Relaxed structures: Ni3Sn2 with Ga on 4 of 8 Sn sites

The cell and atoms relaxed within their starting symmetry. The learned potential PET-MAD chose the sites of any additives.

The crystal (Ga4Ni12Sn4), relaxed in r2SCAN:
{"group": "Pnma", "cell": {"a": 6.773, "b": 5.096, "c": 7.968}, "sites": [["Ga", "4c", 0.0593, 0.75, 0.4049], ["Ni", "4c", 0.0975, 0.25, 0.8629], ["Ni", "8d", 0.2478, 0.5047, 0.1136], ["Sn", "4c", 0.0936, 0.75, 0.8552]]}
